Relaxed surfaces of Sc5SbTe4 (R-3m)

Miller indices refer to the conventional cell with roughly a = 4.1 Å, c = 50.7 Å. A slab's termination, or an adsorbate's site, needn't be the most stable one. Unless it was free, the lattice is the bulk crystal's, which may come from another functional.

A (1 0 -1 10) slab (4 Sb, 20 Sc and 16 Te atoms), relaxed in r2SCAN+rVV10:
40
Lattice="4.1374 0 0 0 20.8402 0 0 0 27.4992" pbc="T T F"
Sc 0 15.981 7.997
Te 0 18.745 8.22
Te 0 1.933 8.414
Sc 2.069 20.777 8.717
Sb 2.069 14.588 9.105
Sc 0 4.423 9.794
Te 0 7.25 10.081
Te 0 11.315 10.174
Sc 2.069 17.546 10.183
Sc 2.069 9.357 10.518
Sc 0 14.227 11.075
Sc 0 1.558 11.405
Te 2.069 3.611 11.519
Te 2.069 20.321 11.482
Sc 2.069 6.436 12.099
Sb 0 16.941 12.143
Sc 0 11.283 13.059
Te 2.069 13.409 13.096
Te 2.069 9.156 13.336
Sc 0 19.535 13.49
Sc 2.069 16.291 14.009
Te 0 5.83 14.163
Te 0 1.577 14.404
Sc 2.069 3.702 14.44
Sc 0 8.549 15.4
Sb 2.069 18.885 15.356
Te 0 11.375 15.98
Te 0 15.505 16.018
Sc 2.069 13.427 16.095
Sc 2.069 0.758 16.424
Sc 0 5.628 16.981
Te 2.069 3.671 17.325
Sc 0 18.28 17.316
Te 2.069 7.736 17.418
Sc 2.069 10.562 17.705
Sb 0 0.398 18.394
Sc 0 15.049 18.782
Te 2.069 13.053 19.086
Te 2.069 17.081 19.279
Sc 2.069 19.844 19.502

A (1 0 -1 16) slab (5 Sb, 25 Sc and 20 Te atoms), relaxed in r2SCAN+rVV10:
50
Lattice="4.1374 0 0 0 25.629 0 0 0 25.7498" pbc="T T F"
Te 0 0.677 7.395
Te 0 16.32 7.686
Sb 0 6.373 7.863
Sc 0 3.579 8.066
Te 0 22.134 8.135
Sc 2.069 24.353 8.065
Sc 0 19.193 8.287
Sc 2.069 14.375 8.413
Te 0 12.169 8.56
Sc 0 9.107 8.665
Sc 2.069 6.166 9.94
Te 2.069 3.179 9.955
Te 2.069 18.9 10.165
Sc 0 1.12 10.329
Sc 2.069 21.824 10.314
Sb 2.069 9.012 10.512
Sc 0 16.86 10.619
Sc 2.069 11.887 10.812
Te 2.069 24.74 10.842
Te 2.069 14.85 11.18
Te 0 5.907 12.217
Sc 0 8.886 12.473
Te 0 21.625 12.479
Sc 2.069 3.889 12.773
Sb 0 11.727 12.875
Sc 0 24.542 12.875
Sc 2.069 19.566 12.977
Te 0 1.83 13.27
Sc 0 14.568 13.277
Te 0 17.547 13.533
Te 2.069 8.605 14.57
Sc 2.069 11.568 14.938
Te 2.069 24.343 14.908
Sc 0 6.595 15.131
Sb 2.069 14.443 15.237
Sc 2.069 1.631 15.436
Sc 0 22.334 15.421
Te 2.069 4.555 15.585
Sc 2.069 17.289 15.81
Te 2.069 20.276 15.795
Sc 0 14.348 17.085
Te 0 11.286 17.19
Sc 2.069 9.08 17.337
Sc 0 4.262 17.463
Te 0 1.321 17.615
Sc 0 19.875 17.684
Sc 2.069 24.731 17.685
Sb 0 17.082 17.887
Te 0 7.135 18.064
Te 0 22.777 18.354

A (0 1 -1 11) slab (8 Sb, 40 Sc and 32 Te atoms), relaxed in r2SCAN+rVV10 with the first 28 atoms held:
80
Lattice="8.2747 0 0 2.0687 21.5469 0 0 0 26.2598" pbc="T T F"
Te 4.137 11.346 11.135
Te 8.275 11.346 11.135
Sc 4.137 0.228 11.624
Sc 8.275 0.228 11.624
Te 2.069 14.796 12.282
Te 6.206 14.796 12.282
Sc 4.137 16.877 12.377
Sc 8.275 16.877 12.377
Te 2.069 18.959 12.471
Te 6.206 18.959 12.471
Sc 2.069 11.98 13.13
Sc 6.206 11.98 13.13
Te 2.069 0.862 13.618
Te 6.206 0.862 13.618
Sc 4.137 3.016 13.768
Sc 8.275 3.016 13.768
Sb 2.069 5.012 13.797
Sb 6.206 5.012 13.797
Sc 4.137 7.007 13.825
Sc 8.275 7.007 13.825
Te 2.069 9.162 13.975
Te 6.206 9.162 13.975
Sc 4.137 19.59 14.463
Sc 8.275 19.59 14.463
Te 4.137 12.611 15.122
Te 8.275 12.611 15.122
Sc 2.069 14.693 15.217
Sc 6.206 14.693 15.217
Te 2.076 5.148 7.882
Te 6.199 5.134 7.875
Sb 2.066 9.223 7.885
Sb 6.208 9.293 7.911
Sc 6.206 16.053 8.035
Sc 4.16 7.234 8.234
Sc 8.252 7.223 8.236
Te 6.206 13.312 8.152
Te 2.069 13.406 8.198
Sc 4.062 11.198 8.312
Sc 8.35 11.201 8.311
Sc 2.215 2.503 8.99
Sc 6.058 2.497 8.995
Te 4.029 17.039 9.398
Te 8.382 17.04 9.398
Te 4.156 21.19 9.435
Te 8.256 21.186 9.434
Sc 6.205 19.028 9.662
Sc 2.07 19.154 9.701
Sc 4.153 14.163 10.178
Sc 8.259 14.163 10.178
Te 8.273 3.046 10.768
Te 4.138 3.108 10.916
Sc 2.06 5.216 10.895
Sc 6.214 5.223 10.897
Sc 2.073 9.205 10.925
Sc 6.202 9.192 10.93
Sb 4.134 7.21 11.011
Sb 8.278 7.219 11.01
Te 4.14 16.768 15.267
Te 8.273 16.762 15.254
Sc 4.08 9.808 16.097
Sc 8.333 9.808 16.097
Sc 2.061 0.887 16.428
Sc 6.214 0.898 16.429
Sc 6.203 4.739 16.547
Sc 2.072 4.806 16.542
Te 2.066 20.237 16.606
Te 6.208 20.254 16.593
Sb 8.286 2.809 16.849
Sb 4.126 2.801 16.854
Te 4.211 6.904 16.891
Te 8.201 6.902 16.893
Sc 6.219 17.431 17.034
Sc 2.056 17.396 17.052
Sc 4.23 12.778 17.896
Sc 8.182 12.778 17.896
Te 6.206 10.618 18.066
Sc 2.069 8.062 18.176
Te 2.069 10.789 18.182
Te 2.068 14.764 18.222
Te 6.207 14.842 18.243

A (0 1 -1 11) slab (4 Sb, 20 Sc and 16 Te atoms), relaxed in r2SCAN+rVV10 with the first 14 atoms held:
40
Lattice="4.1374 0 0 2.0687 21.5469 0 0 0 25.7718" pbc="T T F"
Sc 4.137 4.597 11.135
Te 2.069 19.165 11.794
Sc 4.137 21.247 11.889
Te 4.137 1.782 11.983
Sc 2.069 16.35 12.642
Te 2.069 5.231 13.13
Sc 4.137 7.385 13.28
Sb 2.069 9.381 13.309
Sc 4.137 11.377 13.337
Te 2.069 13.531 13.487
Sc 2.069 2.413 13.975
Te 4.137 16.98 14.634
Sc 2.069 19.062 14.729
Te 4.137 21.144 14.823
Te 2.069 9.512 7.408
Sb 2.069 13.666 7.444
Sc 4.137 11.622 7.746
Te 2.069 17.792 7.761
Sc 4.137 15.646 7.851
Sc 2.069 6.858 8.524
Te 4.137 21.39 8.904
Te 2.069 3.985 8.966
Sc 4.137 1.822 9.204
Sc 4.137 18.52 9.703
Te 4.137 7.446 10.357
Sc 2.069 9.582 10.417
Sb 4.137 11.581 10.522
Sc 2.069 13.563 10.46
Te 4.137 15.713 10.694
Sc 4.137 14.161 15.669
Sc 2.069 5.26 15.935
Te 4.137 3.091 16.109
Sc 2.069 9.088 16.058
Sb 4.137 7.146 16.377
Te 4.137 11.178 16.385
Sc 4.137 0.29 16.57
Sc 4.137 17.303 17.398
Sc 2.069 12.513 17.73
Te 2.069 15.242 17.703
Te 2.069 19.271 17.78

A (0 1 -1 17) slab (5 Sb, 25 Sc and 20 Te atoms), relaxed in r2SCAN+rVV10 with the first 18 atoms held:
50
Lattice="4.1374 0 0 2.0687 26.5315 0 0 0 26.2718" pbc="T T F"
Sb 4.137 5.522 11.448
Sc 2.069 7.465 11.903
Te 4.137 15.403 12.063
Sc 4.137 12.471 12.288
Te 4.137 9.537 12.511
Sc 2.069 17.416 12.601
Te 4.137 25.296 12.691
Sc 4.137 22.362 12.913
Te 4.137 19.43 13.139
Sc 4.137 0.836 13.299
Sb 2.069 2.78 13.754
Sc 4.137 4.723 14.209
Te 2.069 12.661 14.369
Sc 2.069 9.729 14.595
Te 2.069 6.795 14.817
Sc 4.137 14.674 14.907
Te 2.069 22.554 14.997
Sc 2.069 19.619 15.22
Te 4.137 20.898 7.346
Te 4.137 15.243 7.823
Sc 4.137 18.044 7.94
Te 2.069 4.183 7.997
Sc 2.069 22.8 8.133
Te 4.137 24.968 8.29
Sc 2.069 1.336 8.517
Sc 4.137 6.189 8.756
Sb 2.069 8.254 8.946
Sc 4.137 10.084 9.743
Sc 2.069 15.243 9.83
Te 2.069 18.267 9.837
Te 2.069 12.275 10.133
Sc 4.137 20.307 10.262
Te 4.137 1.538 10.432
Sc 2.069 25.154 10.509
Sc 2.069 3.609 10.943
Te 2.069 22.253 10.88
Te 2.069 16.685 15.411
Sc 4.137 24.608 15.74
Sb 4.137 0.132 16.068
Sc 2.069 2.167 16.495
Sc 4.137 6.996 16.711
Te 4.137 9.915 16.851
Sc 2.069 12.079 17.08
Te 4.137 4.146 17.213
Sc 4.137 16.85 17.32
Te 4.137 19.741 17.435
Sc 2.069 21.9 17.737
Te 4.137 13.991 17.842
Sc 2.069 25.525 18.585
Sb 4.137 23.659 18.662

A (10-14) slab (3 Sb, 15 Sc and 12 Te atoms), relaxed in r2SCAN+rVV10:
30
Lattice="4.1374 0 0 0 17.7339 0 0 0 25.0216" pbc="T T F"
Te 0 0.402 7.416
Sc 0 9.258 8.155
Sc 2.069 2.329 8.386
Te 0 4.255 8.814
Sb 2.069 7.642 8.842
Sc 2.069 16.967 9.114
Te 0 11.779 9.237
Sc 2.069 13.549 10.253
Sc 0 6.701 10.578
Te 0 15.521 10.628
Sc 2.069 10.076 10.868
Te 2.069 1.367 11.027
Sc 0 3.347 11.628
Te 2.069 5.343 12.204
Sc 0 0 12.511
Sb 0 8.867 12.511
Te 2.069 12.391 12.817
Sc 0 14.387 13.393
Te 2.069 16.367 13.994
Sc 2.069 7.658 14.154
Te 0 2.213 14.394
Sc 0 11.033 14.443
Sc 2.069 4.184 14.769
Te 0 5.955 15.785
Sc 2.069 0.767 15.907
Sb 2.069 10.092 16.18
Te 0 13.479 16.208
Sc 2.069 15.405 16.635
Sc 0 8.476 16.866
Te 0 17.332 17.606

A (0 1 -1 20) slab (10 Sb, 50 Sc and 40 Te atoms), relaxed in r2SCAN+rVV10 with the first 40 atoms held:
100
Lattice="8.2747 0 0 0 29.3642 0 0 0 25.3339" pbc="T T F"
Sc 2.069 28.46 10.849
Sc 6.206 28.46 10.849
Te 2.069 13.841 10.937
Te 6.206 13.841 10.937
Sc 2.069 16.781 10.943
Sc 6.206 16.781 10.943
Te 2.069 19.724 10.951
Te 6.206 19.724 10.951
Te 0 1.113 11.618
Te 4.137 1.113 11.618
Sc 0 4.056 11.626
Sc 4.137 4.056 11.626
Te 0 6.996 11.632
Te 4.137 6.996 11.632
Sc 0 21.742 11.72
Sc 4.137 21.742 11.72
Sc 2.069 8.961 12.327
Sc 6.206 8.961 12.327
Sb 2.069 23.643 12.327
Sb 6.206 23.643 12.327
Sc 0 25.545 12.933
Sc 4.137 25.545 12.933
Te 0 10.926 13.021
Te 4.137 10.926 13.021
Sc 0 13.866 13.027
Sc 4.137 13.866 13.027
Te 0 16.809 13.035
Te 4.137 16.809 13.035
Sc 2.069 1.141 13.71
Sc 6.206 1.141 13.71
Te 2.069 4.082 13.716
Te 6.206 4.082 13.716
Te 2.069 27.563 13.702
Te 6.206 27.563 13.702
Sc 2.069 18.827 13.804
Sc 6.206 18.827 13.804
Sc 0 6.046 14.411
Sc 4.137 6.046 14.411
Sb 0 20.729 14.411
Sb 4.137 20.729 14.411
Te 0.002 12.829 7.348
Te 0 7.133 7.382
Sc 0.001 9.917 7.794
Sc 0.244 27.763 7.823
Sc 3.891 27.765 7.825
Sb 6.206 0.079 7.951
Sb 2.066 0.453 7.955
Sc 2.132 14.666 8.31
Sc 6.144 14.661 8.309
Te -0.001 16.752 8.676
Te 4.139 16.787 8.669
Te 0.01 22.539 8.773
Te 4.127 22.557 8.769
Sc 4.246 1.969 8.947
Sc 8.163 1.977 8.944
Sc 4.132 19.68 9.044
Sc 0.005 19.649 9.051
Te 2.074 4.068 9.473
Te 6.198 4.103 9.458
Te 2.194 9.934 9.526
Te 6.081 9.943 9.524
Sc 1.9 6.994 9.567
Sc 6.375 7.024 9.572
Sc 2.065 24.515 9.598
Sc 6.21 24.408 9.673
Sc 0.001 11.882 10.226
Sc 4.137 11.988 10.237
Sb 4.168 26.461 10.234
Sb 8.244 26.463 10.234
Sc 2.069 22.644 14.914
Te 2.066 7.973 15.049
Te 6.209 7.98 15.06
Sc 6.206 22.638 15.063
Te 2.066 13.88 15.179
Te 6.209 13.91 15.178
Sc 2.074 10.921 15.265
Sc 6.202 10.955 15.27
Sc 0.117 16.029 15.74
Sc 4.024 16.02 15.734
Te 0.118 24.65 15.807
Te 4.022 24.65 15.807
Sc 4.302 27.6 15.776
Sc 8.112 27.602 15.774
Te 0.006 1.179 15.922
Te 4.131 1.176 15.926
Sc 2.069 3.291 16.374
Sc 6.205 3.284 16.376
Sb 6.204 17.598 16.66
Sb 2.073 17.89 16.763
Sc 4.351 19.66 16.949
Sc 8.063 19.654 16.947
Sc 0.011 8.04 16.956
Sc 4.127 8.042 16.955
Te -0.001 5.136 17.28
Te 4.138 5.141 17.279
Te 0.001 10.826 17.274
Te 4.137 10.824 17.276
Sc 6.208 24.637 17.543
Te 6.209 21.718 17.991
Te 6.208 27.431 17.953

A (1 0 -1 13) slab (8 Sb, 40 Sc and 32 Te atoms), relaxed in r2SCAN+rVV10:
80
Lattice="8.2747 0 0 -2.0687 23.0812 0 0 0 25.5047" pbc="T T F"
Sb -0.005 19.19 7.211
Te 6.198 5.858 8.136
Te 2.077 5.868 8.178
Sc 0 21.762 8.304
Sc 4.136 21.895 8.357
Te 2.067 1.684 8.529
Te 6.208 1.69 8.568
Sc 0.009 3.872 8.652
Sc 4.129 3.863 8.655
Te 2.077 15.609 8.677
Te 6.199 15.61 8.73
Sc 2.168 8.6 9.149
Sc 6.106 8.597 9.133
Te 6.208 11.495 9.136
Te 2.067 11.488 9.151
Sc 1.893 18.563 9.244
Sc 0.004 13.683 9.293
Sc 4.134 13.678 9.313
Sc 6.38 18.563 9.252
Sb 2.085 21.338 10.095
Sb 6.189 21.339 10.095
Sc 0.004 1.1 10.734
Sc 4.134 1.1 10.736
Te -0.004 8.112 10.921
Sc 6.22 6.017 11.108
Te 4.144 8.059 11.063
Sc 2.056 6.041 11.177
Sc 4.153 10.945 11.23
Sc -0.015 10.989 11.267
Te 4.142 18.051 11.29
Te -0.003 18.02 11.422
Te 0.001 3.983 11.454
Te 4.137 3.992 11.453
Sc 2.111 15.901 11.569
Sc 6.166 15.911 11.648
Sc 0 20.997 12.015
Sc 4.137 21.029 12.046
Te 4.132 13.806 12.14
Te 0.007 13.857 12.114
Sb 2.069 0.68 12.75
Sb 6.206 0.708 12.754
Te 6.199 10.612 13.391
Te 2.074 10.664 13.364
Sc 2.069 3.44 13.458
Sc 6.206 3.472 13.49
Sc 0.04 8.559 13.857
Sc 4.095 8.569 13.936
Te 6.209 6.45 14.083
Te 2.069 20.478 14.052
Te 6.205 20.487 14.05
Te 2.064 6.419 14.215
Sc 6.221 13.481 14.238
Sc 2.054 13.525 14.274
Sc 4.15 18.429 14.327
Te 2.062 16.41 14.442
Sc -0.014 18.452 14.397
Te 6.21 16.358 14.583
Sc -0.004 0.289 14.771
Sc 4.141 0.289 14.769
Sb 0.017 3.13 15.41
Sb 4.121 3.132 15.41
Sc 2.072 10.791 16.192
Sc 6.202 10.786 16.212
Sc -0.174 5.907 16.253
Sc 4.313 5.907 16.26
Te -0.002 12.975 16.368
Te 4.139 12.981 16.354
Sc 0.1 15.873 16.372
Sc 4.038 15.87 16.356
Te 0.007 8.86 16.774
Te 4.129 8.86 16.828
Sc 2.077 20.607 16.85
Sc 6.197 20.597 16.853
Te -0.002 22.78 16.936
Te 4.139 22.786 16.976
Sc 2.07 2.575 17.148
Sc 6.206 2.708 17.2
Te 4.129 18.602 17.327
Te 0.008 18.611 17.368
Sb 6.211 5.279 18.293
